Relaxed crystal structures

CaHfO3 (Pnma), relaxed in HSEsol:
{"group": "Pnma", "cell": {"a": 5.695, "b": 7.912, "c": 5.517}, "sites": [["Ca", "4c", 0.0505, 0.25, 0.9865], ["Hf", "4b", 0, 0, 0.5], ["O", "4c", 0.4605, 0.25, 0.105], ["O", "8d", 0.2985, 0.0558, 0.699]]}

Ca2ZnHfO5 (Pnma), relaxed in r2SCAN:
{"group": "Pnma", "cell": {"a": 5.688, "b": 14.85, "c": 5.678}, "sites": [["Ca", "8d", 0.453, 0.1245, 0.014], ["Hf", "4a", 0, 0, 0], ["Zn", "4c", 0.9493, 0.25, 0.9425], ["O", "8d", 0.3035, 0.9761, 0.1961], ["O", "8d", 0.0401, 0.1351, 0.0911], ["O", "4c", 0.6117, 0.25, 0.8685]]}

Ca2ZnGeO5 (Pnma), relaxed in r2SCAN:
{"group": "Pnma", "cell": {"a": 5.332, "b": 14.696, "c": 5.478}, "sites": [["Ca", "8d", 0.4815, 0.1122, 0.0209], ["Ge", "4a", 0, 0, 0], ["Zn", "4c", 0.9405, 0.25, 0.926], ["O", "8d", 0.2604, 0.9834, 0.2375], ["O", "8d", 0.0152, 0.126, 0.0606], ["O", "4c", 0.5754, 0.25, 0.9032]]}
